Relaxed structures from a DFT study of these cases:
- a 2-atom Al cluster on bare α-Al2O3(0001)
- a single Al adatom on bare α-Al2O3(0001)
- a 3-atom Al cluster on bare α-Al2O3(0001)
- a 4-atom Al cluster on bare α-Al2O3(0001)
- a 5-atom Al cluster on bare α-Al2O3(0001)
- a 6-atom Al cluster on bare α-Al2O3(0001)

They can include metastable forms and reference structures, such as a clean host or a free molecule. Learned potentials proposed many of the starting structures, and made any amorphous part.

A slab (Al59O84, net moment 1 μB), relaxed in r2SCAN+rVV10 with the first 35 atoms held:
143
Lattice="12.5758 0 0 -6.2879 10.891 0 0 0 25.3" pbc="T T F"
Al 0.001 0 2
Al 8.085 1.556 2
Al 3.594 3.112 2
Al -0.897 4.668 2
Al 7.187 6.224 2
Al 2.696 7.78 2
Al -1.796 9.336 2
O 11.002 0.59 2.137
O 1.299 1.069 2.137
O 3.871 1.453 2.137
O 6.511 2.146 2.137
O 9.383 2.625 2.137
O -0.621 3.009 2.137
O 2.019 3.702 2.137
O 4.892 4.181 2.137
O 7.464 4.565 2.137
O -2.472 5.258 2.137
O 0.401 5.737 2.137
O 2.972 6.121 2.137
O 5.612 6.814 2.137
O -4.091 7.293 2.137
O -1.519 7.677 2.137
O 1.121 8.369 2.137
O 3.994 8.848 2.137
O 6.565 9.233 2.137
O -3.37 9.925 2.137
O -0.498 10.404 2.137
O 2.074 10.789 2.137
Al 5.39 1.038 3.002
Al 0.899 2.593 3.002
Al 8.984 4.149 3.002
Al 4.492 5.705 3.002
Al 0.001 7.261 3.002
Al -4.49 8.817 3.002
Al 3.594 10.373 3.002
Al 2.695 0.517 3.29
Al 10.784 2.066 3.281
Al 6.28 3.63 3.284
Al 1.803 5.19 3.287
Al -2.689 6.755 3.273
Al 5.389 8.303 3.287
Al 0.896 9.847 3.283
O 4.28 0.067 4.275
O 6.782 0.55 4.272
O 9.583 0.966 4.306
O -0.218 1.625 4.291
O 2.301 2.117 4.287
O 5.107 2.49 4.284
O 7.884 3.163 4.301
O 10.392 3.678 4.276
O 0.618 4.035 4.279
O 3.391 4.725 4.286
O 5.919 5.217 4.303
O 8.681 5.594 4.275
O -1.122 6.273 4.271
O 1.407 6.783 4.28
O 4.214 7.152 4.286
O 6.964 7.853 4.273
O -3.097 8.338 4.268
O -0.285 8.712 4.268
O 2.488 9.41 4.28
O 4.987 9.912 4.275
O -4.782 10.276 4.279
Al -0.865 4.673 5.146
Al 8.033 1.514 5.18
Al 3.598 3.106 5.19
Al 7.176 6.271 5.176
Al 2.707 7.787 5.19
Al -1.799 9.338 5.171
Al 6.287 10.888 5.188
Al 8.997 4.161 5.457
Al 5.371 1.024 5.605
Al 0.914 2.582 5.602
Al 4.495 5.698 5.605
Al 0.025 7.277 5.612
Al -4.493 8.845 5.624
Al 3.596 10.369 5.599
O 0.201 5.617 6.439
O 8.291 7.164 6.434
O -1.518 7.889 6.404
O 1.327 8.278 6.444
O -3.173 9.824 6.448
O 8.386 0.148 6.492
O 11.172 0.488 6.482
O 1.111 0.972 6.495
O 3.874 1.656 6.491
O 6.695 2.021 6.47
O -0.631 3.218 6.502
O 2.191 3.594 6.492
O 4.721 4.075 6.495
O -2.352 5.13 6.489
O 2.985 6.325 6.484
O 5.817 6.674 6.483
O 3.822 8.756 6.484
O 6.551 9.453 6.455
O -0.675 10.302 6.479
O 9.258 2.688 6.618
O 7.595 4.712 6.595
Al -2.692 6.83 7.338
Al 2.691 0.466 7.512
Al 10.825 2.022 7.483
Al 6.254 3.597 7.545
Al 1.796 5.223 7.512
Al 5.414 8.31 7.506
Al 0.866 9.801 7.507
Al -0.842 4.689 7.701
Al 8.046 1.515 7.822
Al 3.574 3.1 7.77
Al 7.201 6.279 7.819
Al 2.666 7.777 7.778
Al -1.791 9.301 7.771
Al -6.246 10.86 7.788
Al 8.912 4.071 7.964
O -1.284 6.24 8.54
O -2.976 8.202 8.53
O 9.622 1.16 8.627
O -0.399 1.542 8.637
O 2.47 1.987 8.646
O 7.668 3.064 8.608
O 0.616 4.248 8.629
O 3.198 4.638 8.637
O 6.072 5.131 8.631
O 8.791 5.739 8.631
O 1.507 6.694 8.598
O 4.213 7.365 8.624
O 6.829 7.797 8.613
O -0.276 8.835 8.583
O 2.299 9.319 8.628
O 5.167 9.796 8.641
O -4.752 10.419 8.624
O -2.195 10.824 8.646
O 6.937 0.412 8.658
O 5.087 2.667 8.652
Al 5.369 1.011 8.849
Al 0.911 2.596 8.827
O -2.086 3.83 8.766
Al 4.492 5.712 8.815
Al 3.597 10.382 8.805
Al 0.019 7.279 9.345
Al -4.474 8.815 9.281
Al -2.359 5.502 9.851
Al -3.108 7.974 11.343
Al -0.987 6.772 11.761

A slab (Al59O84, net moment 1 μB), relaxed in r2SCAN+rVV10 with the first 35 atoms held:
143
Lattice="12.5758 0 0 -6.2879 10.891 0 0 0 25.3" pbc="T T F"
Al 0.001 0 2
Al 8.085 1.556 2
Al 3.594 3.112 2
Al -0.897 4.668 2
Al 7.187 6.224 2
Al 2.696 7.78 2
Al -1.796 9.336 2
O 11.002 0.59 2.137
O 1.299 1.069 2.137
O 3.871 1.453 2.137
O 6.511 2.146 2.137
O 9.383 2.625 2.137
O -0.621 3.009 2.137
O 2.019 3.702 2.137
O 4.892 4.181 2.137
O 7.464 4.565 2.137
O -2.472 5.258 2.137
O 0.401 5.737 2.137
O 2.972 6.121 2.137
O 5.612 6.814 2.137
O -4.091 7.293 2.137
O -1.519 7.677 2.137
O 1.121 8.369 2.137
O 3.994 8.848 2.137
O 6.565 9.233 2.137
O -3.37 9.925 2.137
O -0.498 10.404 2.137
O 2.074 10.789 2.137
Al 5.39 1.038 3.002
Al 0.899 2.593 3.002
Al 8.984 4.149 3.002
Al 4.492 5.705 3.002
Al 0.001 7.261 3.002
Al -4.49 8.817 3.002
Al 3.594 10.373 3.002
Al 2.687 0.521 3.274
Al 10.782 2.077 3.285
Al 6.294 3.636 3.284
Al 1.795 5.19 3.287
Al -2.698 6.736 3.284
Al 5.391 8.296 3.286
Al 0.906 9.85 3.284
O 4.292 0.053 4.284
O 6.795 0.563 4.294
O 9.601 0.931 4.278
O -0.214 1.624 4.267
O 2.318 2.121 4.283
O 5.099 2.489 4.279
O 7.857 3.155 4.3
O 10.376 3.675 4.278
O 0.614 4.053 4.284
O 3.375 4.743 4.276
O 5.891 5.226 4.28
O 8.689 5.589 4.274
O -1.112 6.298 4.287
O 1.4 6.798 4.288
O 4.204 7.159 4.285
O 6.969 7.838 4.282
O -3.095 8.326 4.268
O -0.287 8.738 4.304
O 2.481 9.398 4.284
O 4.994 9.892 4.274
O -4.773 10.265 4.269
Al 8.12 1.541 5.198
Al 3.59 3.152 5.173
Al -0.911 4.676 5.185
Al 7.188 6.211 5.184
Al 2.702 7.786 5.189
Al -1.826 9.3 5.159
Al 6.282 10.889 5.154
Al 5.404 1.045 5.488
Al 0.881 2.625 5.605
Al 8.98 4.15 5.6
Al 4.495 5.721 5.6
Al 0.013 7.266 5.606
Al -4.515 8.783 5.608
Al 3.609 10.367 5.6
O 1.114 0.965 6.396
O -0.634 3.24 6.443
O -3.166 9.808 6.414
O 8.388 0.107 6.479
O 11.191 0.482 6.465
O 3.915 1.626 6.478
O 9.187 2.521 6.487
O 2.221 3.568 6.485
O 4.698 4.091 6.469
O 7.465 4.762 6.485
O -2.304 5.156 6.485
O 0.223 5.647 6.487
O 2.98 6.329 6.493
O 5.794 6.708 6.48
O 8.308 7.168 6.45
O -1.501 7.924 6.48
O 1.299 8.277 6.5
O 3.825 8.753 6.49
O 6.584 9.466 6.47
O 6.609 1.992 6.551
O -0.7 10.444 6.626
Al 2.655 0.495 7.18
Al 10.834 2.079 7.483
Al 6.279 3.658 7.516
Al 1.785 5.165 7.514
Al -2.714 6.755 7.498
Al 5.436 8.312 7.499
Al 0.949 9.852 7.548
Al 0.031 0.02 7.746
Al 8.143 1.55 7.812
Al 3.57 3.127 7.781
Al -0.875 4.655 7.77
Al 7.198 6.254 7.768
Al 2.719 7.771 7.771
Al -1.832 9.306 7.796
Al 5.473 1.032 8.12
O -0.322 1.561 8.548
O 4.077 0.042 8.639
O 7.003 0.445 8.627
O 9.663 1.132 8.642
O 2.423 1.958 8.626
O 5.094 2.655 8.57
O 7.7 3.089 8.624
O -2.009 3.558 8.631
O 0.637 4.203 8.614
O 6.069 5.132 8.637
O 8.706 5.811 8.64
O -1.294 6.199 8.62
O 1.581 6.675 8.64
O 4.238 7.37 8.639
O 6.831 7.783 8.599
O -2.98 8.25 8.611
O -0.288 8.917 8.64
O 5.224 9.804 8.642
O -4.652 10.465 8.564
O 3.2 4.636 8.655
O 2.344 9.298 8.655
Al 8.996 4.156 8.796
Al 4.496 5.713 8.821
Al 0.006 7.259 8.814
Al 3.643 10.368 8.839
Al 0.823 2.624 9.327
Al -4.506 8.762 9.306
Al 2.728 0.552 9.78
Al -4.815 10.064 11.626
Al 1.282 1.629 11.775

A slab (Al59O84, net moment 1 μB), relaxed in PBEsol with the first 35 atoms held:
143
Lattice="12.5758 0 0 -6.2879 10.891 0 0 0 25.3" pbc="T T F"
Al 0.001 0 2
Al 8.085 1.556 2
Al 3.594 3.112 2
Al -0.897 4.668 2
Al 7.187 6.224 2
Al 2.696 7.78 2
Al -1.796 9.336 2
O 11.002 0.59 2.137
O 1.299 1.069 2.137
O 3.871 1.453 2.137
O 6.511 2.146 2.137
O 9.383 2.625 2.137
O -0.621 3.009 2.137
O 2.019 3.702 2.137
O 4.892 4.181 2.137
O 7.464 4.565 2.137
O -2.472 5.258 2.137
O 0.401 5.737 2.137
O 2.972 6.121 2.137
O 5.612 6.814 2.137
O -4.091 7.293 2.137
O -1.519 7.677 2.137
O 1.121 8.369 2.137
O 3.994 8.848 2.137
O 6.565 9.233 2.137
O -3.37 9.925 2.137
O -0.498 10.404 2.137
O 2.074 10.789 2.137
Al 5.39 1.038 3.002
Al 0.899 2.593 3.002
Al 8.984 4.149 3.002
Al 4.492 5.705 3.002
Al 0.001 7.261 3.002
Al -4.49 8.817 3.002
Al 3.594 10.373 3.002
Al 2.695 0.516 3.303
Al 10.784 2.066 3.293
Al 6.28 3.63 3.296
Al 1.803 5.19 3.299
Al -2.689 6.755 3.286
Al 5.389 8.304 3.3
Al 0.896 9.847 3.295
O 4.279 0.068 4.286
O 6.782 0.548 4.283
O 9.586 0.965 4.316
O -0.219 1.625 4.301
O 2.301 2.114 4.298
O 5.109 2.49 4.295
O 7.881 3.164 4.308
O 10.393 3.676 4.283
O 0.622 4.034 4.288
O 3.389 4.727 4.296
O 5.917 5.216 4.313
O 8.683 5.596 4.282
O -1.124 6.275 4.281
O 1.407 6.781 4.29
O 4.214 7.153 4.296
O 6.963 7.855 4.283
O -3.099 8.337 4.278
O -0.284 8.712 4.278
O 2.486 9.413 4.289
O 4.986 9.91 4.285
O -4.78 10.277 4.29
Al 8.037 1.517 5.195
Al 3.598 3.106 5.202
Al -0.865 4.672 5.158
Al 7.177 6.269 5.19
Al 2.706 7.788 5.202
Al -1.8 9.336 5.185
Al 6.286 10.888 5.202
Al 8.996 4.161 5.468
Al 5.373 1.023 5.618
Al 0.913 2.581 5.615
Al 4.494 5.7 5.618
Al 0.024 7.276 5.627
Al -4.493 8.843 5.64
Al 3.596 10.37 5.612
O -1.52 7.889 6.425
O 8.386 0.145 6.514
O 11.17 0.489 6.507
O 1.113 0.973 6.517
O 3.876 1.654 6.513
O 6.693 2.021 6.49
O -0.628 3.215 6.52
O 2.19 3.592 6.513
O 4.721 4.078 6.515
O -2.353 5.127 6.508
O 0.203 5.615 6.455
O 2.985 6.324 6.505
O 5.814 6.677 6.504
O 8.29 7.164 6.454
O 1.327 8.277 6.463
O 3.823 8.759 6.506
O 6.55 9.454 6.474
O -3.173 9.822 6.47
O -0.674 10.303 6.502
O 9.254 2.681 6.627
O 7.592 4.714 6.607
Al -2.693 6.825 7.37
Al 2.692 0.463 7.538
Al 10.823 2.032 7.519
Al 1.793 5.223 7.537
Al 5.416 8.311 7.531
Al 0.867 9.8 7.533
Al 6.258 3.6 7.568
Al -0.843 4.688 7.725
Al 8.046 1.517 7.847
Al 3.576 3.1 7.794
Al 7.203 6.28 7.845
Al 2.665 7.777 7.803
Al -1.792 9.297 7.798
Al -6.248 10.86 7.813
Al 8.916 4.073 7.981
O 7.668 3.067 8.64
O -1.285 6.239 8.571
O 1.511 6.691 8.63
O 6.823 7.795 8.65
O -2.972 8.194 8.573
O -0.275 8.839 8.618
O 6.945 0.406 8.693
O 9.621 1.172 8.664
O -0.406 1.538 8.675
O 2.484 1.978 8.681
O 5.091 2.679 8.686
O 0.616 4.257 8.665
O 3.188 4.633 8.67
O 6.081 5.126 8.664
O 8.792 5.74 8.659
O 4.214 7.376 8.658
O 2.29 9.315 8.665
O 5.176 9.79 8.679
O -4.752 10.425 8.659
O -2.204 10.816 8.685
Al 5.368 1.011 8.835
Al 0.916 2.593 8.811
O -2.081 3.81 8.788
Al 4.492 5.712 8.799
Al 3.597 10.383 8.785
Al -4.478 8.817 9.319
Al 0.021 7.277 9.385
Al -2.358 5.496 9.9
Al -3.094 7.955 11.354
Al -0.965 6.767 11.807

A slab (Al59O84, net moment 1 μB), relaxed in rev-vdW-DF2 with the first 35 atoms held:
143
Lattice="12.5758 0 0 -6.2879 10.891 0 0 0 25.3" pbc="T T F"
Al 0.001 0 2
Al 8.085 1.556 2
Al 3.594 3.112 2
Al -0.897 4.668 2
Al 7.187 6.224 2
Al 2.696 7.78 2
Al -1.796 9.336 2
O 11.002 0.59 2.137
O 1.299 1.069 2.137
O 3.871 1.453 2.137
O 6.511 2.146 2.137
O 9.383 2.625 2.137
O -0.621 3.009 2.137
O 2.019 3.702 2.137
O 4.892 4.181 2.137
O 7.464 4.565 2.137
O -2.472 5.258 2.137
O 0.401 5.737 2.137
O 2.972 6.121 2.137
O 5.612 6.814 2.137
O -4.091 7.293 2.137
O -1.519 7.677 2.137
O 1.121 8.369 2.137
O 3.994 8.848 2.137
O 6.565 9.233 2.137
O -3.37 9.925 2.137
O -0.498 10.404 2.137
O 2.074 10.789 2.137
Al 5.39 1.038 3.002
Al 0.899 2.593 3.002
Al 8.984 4.149 3.002
Al 4.492 5.705 3.002
Al 0.001 7.261 3.002
Al -4.49 8.817 3.002
Al 3.594 10.373 3.002
Al 2.695 0.517 3.31
Al 10.784 2.066 3.301
Al 6.28 3.63 3.305
Al 1.804 5.189 3.307
Al -2.689 6.755 3.294
Al 5.389 8.304 3.307
Al 0.896 9.847 3.303
O 4.277 0.067 4.296
O 6.782 0.547 4.291
O 9.585 0.967 4.328
O -0.22 1.626 4.309
O 2.302 2.114 4.307
O 5.109 2.49 4.304
O 7.88 3.164 4.319
O 10.393 3.676 4.295
O 0.622 4.037 4.298
O 3.388 4.727 4.305
O 5.919 5.215 4.324
O 8.683 5.597 4.294
O -1.124 6.274 4.292
O 1.407 6.78 4.299
O 4.216 7.154 4.304
O 6.963 7.855 4.292
O -3.097 8.336 4.289
O -0.284 8.712 4.288
O 2.486 9.412 4.299
O 4.987 9.91 4.295
O -4.78 10.277 4.299
Al 8.034 1.516 5.207
Al 3.598 3.107 5.214
Al -0.864 4.671 5.173
Al 7.177 6.271 5.203
Al 2.707 7.786 5.212
Al -1.799 9.336 5.198
Al 6.286 10.89 5.213
Al 8.996 4.161 5.485
Al 5.37 1.022 5.637
Al 0.913 2.582 5.635
Al 4.495 5.699 5.638
Al 0.025 7.276 5.641
Al 3.596 10.37 5.634
Al -4.493 8.843 5.654
O -1.519 7.885 6.447
O 8.381 0.144 6.532
O 11.172 0.492 6.524
O 1.114 0.971 6.532
O 3.87 1.653 6.531
O 6.692 2.022 6.507
O -0.629 3.217 6.538
O 2.192 3.597 6.53
O 4.723 4.073 6.532
O -2.352 5.13 6.531
O 0.204 5.618 6.48
O 2.984 6.324 6.519
O 5.816 6.678 6.521
O 8.292 7.165 6.475
O 1.326 8.279 6.481
O 3.826 8.754 6.522
O 6.55 9.452 6.494
O -3.174 9.823 6.491
O -0.674 10.3 6.518
O 7.589 4.71 6.631
O 9.255 2.681 6.651
Al -2.691 6.825 7.397
Al 10.826 2.03 7.539
Al 5.415 8.308 7.549
Al 0.867 9.801 7.549
Al 2.69 0.467 7.556
Al 6.252 3.597 7.586
Al 1.797 5.222 7.554
Al 3.573 3.1 7.816
Al -0.842 4.689 7.751
Al 2.67 7.777 7.822
Al -1.793 9.3 7.823
Al -6.248 10.862 7.834
Al 8.044 1.512 7.868
Al 7.201 6.28 7.868
Al 8.913 4.068 8.014
O -1.283 6.235 8.618
O -2.974 8.2 8.602
O -0.275 8.838 8.642
O 6.941 0.407 8.723
O 9.619 1.164 8.693
O -0.402 1.538 8.705
O 2.476 1.984 8.71
O 5.086 2.674 8.716
O 7.664 3.062 8.667
O 0.617 4.253 8.695
O 3.194 4.635 8.7
O 6.076 5.128 8.695
O 8.79 5.737 8.688
O 1.515 6.691 8.653
O 4.213 7.37 8.687
O 6.826 7.796 8.676
O 2.296 9.315 8.692
O 5.172 9.793 8.705
O -4.753 10.424 8.683
O -2.2 10.821 8.713
O -2.08 3.801 8.809
Al 5.369 1.012 8.927
Al 0.912 2.595 8.91
Al 4.492 5.712 8.898
Al 3.597 10.382 8.889
Al 0.032 7.282 9.416
Al -4.48 8.82 9.356
Al -2.366 5.488 9.95
Al -3.109 7.982 11.426
Al -0.943 6.796 11.858

A slab (Al59O84, net moment 1 μB), relaxed in PBEsol with the first 35 atoms held:
143
Lattice="12.5758 0 0 -6.2879 10.891 0 0 0 25.3" pbc="T T F"
Al 0.001 0 2
Al 8.085 1.556 2
Al 3.594 3.112 2
Al -0.897 4.668 2
Al 7.187 6.224 2
Al 2.696 7.78 2
Al -1.796 9.336 2
O 11.002 0.59 2.137
O 1.299 1.069 2.137
O 3.871 1.453 2.137
O 6.511 2.146 2.137
O 9.383 2.625 2.137
O -0.621 3.009 2.137
O 2.019 3.702 2.137
O 4.892 4.181 2.137
O 7.464 4.565 2.137
O -2.472 5.258 2.137
O 0.401 5.737 2.137
O 2.972 6.121 2.137
O 5.612 6.814 2.137
O -4.091 7.293 2.137
O -1.519 7.677 2.137
O 1.121 8.369 2.137
O 3.994 8.848 2.137
O 6.565 9.233 2.137
O -3.37 9.925 2.137
O -0.498 10.404 2.137
O 2.074 10.789 2.137
Al 5.39 1.038 3.002
Al 0.899 2.593 3.002
Al 8.984 4.149 3.002
Al 4.492 5.705 3.002
Al 0.001 7.261 3.002
Al -4.49 8.817 3.002
Al 3.594 10.373 3.002
Al 2.687 0.521 3.287
Al 10.783 2.076 3.297
Al 6.294 3.636 3.296
Al 1.795 5.19 3.298
Al -2.698 6.736 3.296
Al 5.391 8.296 3.298
Al 0.906 9.85 3.295
O 4.29 0.055 4.291
O 6.796 0.561 4.301
O 9.602 0.931 4.288
O -0.215 1.624 4.277
O 2.317 2.119 4.293
O 5.1 2.491 4.288
O 7.855 3.157 4.309
O 10.374 3.673 4.286
O 0.616 4.053 4.293
O 3.375 4.746 4.285
O 5.891 5.224 4.29
O 8.692 5.589 4.283
O -1.113 6.298 4.298
O 1.399 6.795 4.297
O 4.205 7.16 4.295
O 6.967 7.839 4.291
O -3.095 8.325 4.279
O -0.285 8.737 4.314
O 2.479 9.4 4.294
O 4.992 9.89 4.284
O -4.77 10.264 4.279
Al 8.117 1.542 5.212
Al 3.59 3.152 5.186
Al -0.91 4.673 5.198
Al 7.19 6.213 5.196
Al 2.701 7.786 5.202
Al -1.823 9.304 5.174
Al 6.284 10.888 5.168
Al 5.403 1.044 5.5
Al 0.882 2.622 5.62
Al 8.981 4.149 5.611
Al 4.496 5.721 5.612
Al 0.011 7.263 5.617
Al -4.513 8.785 5.623
Al 3.608 10.369 5.612
O 1.114 0.963 6.416
O -3.165 9.808 6.435
O 8.386 0.106 6.498
O 11.188 0.482 6.488
O 3.918 1.627 6.499
O 9.187 2.523 6.508
O -0.636 3.238 6.46
O 2.222 3.568 6.501
O 4.7 4.093 6.49
O 7.467 4.761 6.506
O -2.307 5.154 6.507
O 0.224 5.646 6.508
O 2.981 6.327 6.513
O 5.792 6.709 6.501
O 8.309 7.167 6.467
O -1.502 7.918 6.502
O 1.296 8.274 6.518
O 3.824 8.757 6.511
O 6.582 9.466 6.488
O 6.61 1.992 6.565
O -0.701 10.437 6.635
Al 2.656 0.496 7.22
Al 10.834 2.078 7.509
Al 6.278 3.658 7.541
Al 1.785 5.161 7.54
Al -2.715 6.756 7.524
Al 5.438 8.314 7.524
Al 0.943 9.851 7.57
Al 0.035 0.02 7.775
Al 8.139 1.548 7.836
Al 3.569 3.125 7.806
Al -0.874 4.651 7.796
Al 7.199 6.255 7.793
Al 2.717 7.771 7.795
Al -1.837 9.307 7.821
Al 5.47 1.037 8.137
O -0.327 1.559 8.584
O 5.095 2.661 8.607
O 0.638 4.204 8.647
O 6.825 7.781 8.633
O -2.978 8.246 8.648
O -4.651 10.464 8.599
O 4.076 0.042 8.667
O 6.999 0.441 8.659
O 9.662 1.141 8.675
O 2.424 1.954 8.655
O 7.688 3.083 8.656
O -2.001 3.55 8.665
O 3.192 4.632 8.689
O 6.077 5.128 8.671
O 8.707 5.822 8.676
O -1.304 6.192 8.653
O 1.588 6.667 8.673
O 4.239 7.383 8.672
O -0.291 8.927 8.671
O 2.329 9.293 8.688
O 5.233 9.798 8.678
Al 8.994 4.156 8.769
Al 4.496 5.715 8.802
Al 0.004 7.258 8.797
Al 3.641 10.365 8.819
Al -4.508 8.758 9.347
Al 0.821 2.622 9.369
Al 2.734 0.554 9.832
Al -4.85 10.071 11.652
Al 1.292 1.649 11.82

A slab (Al59O84, net moment 1 μB), relaxed in rev-vdW-DF2 with the first 35 atoms held:
143
Lattice="12.5758 0 0 -6.2879 10.891 0 0 0 25.3" pbc="T T F"
Al 0.001 0 2
Al 8.085 1.556 2
Al 3.594 3.112 2
Al -0.897 4.668 2
Al 7.187 6.224 2
Al 2.696 7.78 2
Al -1.796 9.336 2
O 11.002 0.59 2.137
O 1.299 1.069 2.137
O 3.871 1.453 2.137
O 6.511 2.146 2.137
O 9.383 2.625 2.137
O -0.621 3.009 2.137
O 2.019 3.702 2.137
O 4.892 4.181 2.137
O 7.464 4.565 2.137
O -2.472 5.258 2.137
O 0.401 5.737 2.137
O 2.972 6.121 2.137
O 5.612 6.814 2.137
O -4.091 7.293 2.137
O -1.519 7.677 2.137
O 1.121 8.369 2.137
O 3.994 8.848 2.137
O 6.565 9.233 2.137
O -3.37 9.925 2.137
O -0.498 10.404 2.137
O 2.074 10.789 2.137
Al 5.39 1.038 3.002
Al 0.899 2.593 3.002
Al 8.984 4.149 3.002
Al 4.492 5.705 3.002
Al 0.001 7.261 3.002
Al -4.49 8.817 3.002
Al 3.594 10.373 3.002
Al 2.687 0.521 3.295
Al 10.782 2.077 3.305
Al 6.294 3.636 3.304
Al 1.795 5.191 3.306
Al -2.698 6.736 3.303
Al 5.391 8.296 3.306
Al 0.906 9.85 3.303
O 4.288 0.054 4.303
O 6.796 0.56 4.313
O 9.603 0.932 4.296
O -0.215 1.624 4.286
O 2.318 2.119 4.303
O 5.101 2.49 4.299
O 7.855 3.156 4.32
O 10.376 3.673 4.296
O 0.616 4.055 4.303
O 3.373 4.744 4.295
O 5.891 5.223 4.298
O 8.691 5.59 4.293
O -1.114 6.299 4.305
O 1.4 6.795 4.306
O 4.205 7.16 4.304
O 6.966 7.838 4.301
O -3.095 8.324 4.287
O -0.285 8.74 4.325
O 2.479 9.399 4.303
O 4.994 9.889 4.294
O -4.771 10.266 4.289
Al 8.12 1.541 5.223
Al 3.591 3.152 5.2
Al -0.91 4.676 5.208
Al 7.188 6.211 5.207
Al 2.701 7.785 5.213
Al -1.826 9.301 5.185
Al 6.283 10.89 5.181
Al 5.404 1.044 5.52
Al 0.882 2.624 5.634
Al 8.981 4.15 5.633
Al 4.494 5.721 5.632
Al 0.013 7.266 5.637
Al -4.515 8.784 5.637
Al 3.61 10.367 5.632
O 1.116 0.965 6.437
O 8.386 0.106 6.516
O 11.191 0.483 6.504
O 3.913 1.626 6.519
O 9.192 2.52 6.526
O -0.636 3.237 6.48
O 2.219 3.571 6.523
O 4.7 4.09 6.507
O 7.462 4.761 6.522
O -2.303 5.159 6.523
O 0.225 5.646 6.522
O 2.976 6.327 6.53
O 5.793 6.71 6.516
O 8.311 7.167 6.487
O -1.504 7.92 6.518
O 1.299 8.28 6.536
O 3.829 8.751 6.529
O 6.583 9.465 6.51
O -3.168 9.808 6.454
O 6.612 1.996 6.588
O -0.696 10.439 6.663
Al 2.655 0.494 7.24
Al 10.835 2.078 7.526
Al -2.714 6.755 7.542
Al 5.436 8.311 7.542
Al 6.278 3.66 7.558
Al 1.784 5.166 7.555
Al 0.949 9.851 7.589
Al 0.034 0.02 7.799
Al 3.566 3.127 7.831
Al -0.877 4.657 7.814
Al 7.197 6.252 7.812
Al 2.719 7.771 7.816
Al -1.834 9.303 7.844
Al 8.145 1.551 7.858
Al 5.474 1.033 8.183
O -0.326 1.56 8.61
O 5.094 2.661 8.634
O -4.654 10.464 8.635
O 4.078 0.039 8.698
O 7.008 0.442 8.689
O 9.664 1.137 8.707
O 2.422 1.961 8.695
O 7.695 3.086 8.686
O -2.005 3.557 8.694
O 0.635 4.21 8.669
O 3.195 4.635 8.719
O 6.073 5.129 8.699
O 8.706 5.815 8.703
O -1.299 6.197 8.683
O 1.585 6.673 8.702
O 4.237 7.375 8.703
O 6.825 7.778 8.655
O -2.979 8.246 8.674
O -0.289 8.922 8.704
O 2.339 9.295 8.717
O 5.23 9.801 8.71
Al 8.995 4.155 8.88
Al 4.496 5.713 8.903
Al 0.005 7.259 8.898
Al 3.644 10.367 8.921
Al 0.814 2.631 9.402
Al -4.511 8.752 9.384
Al 2.74 0.558 9.871
Al -4.901 10.075 11.681
Al 1.271 1.677 11.871
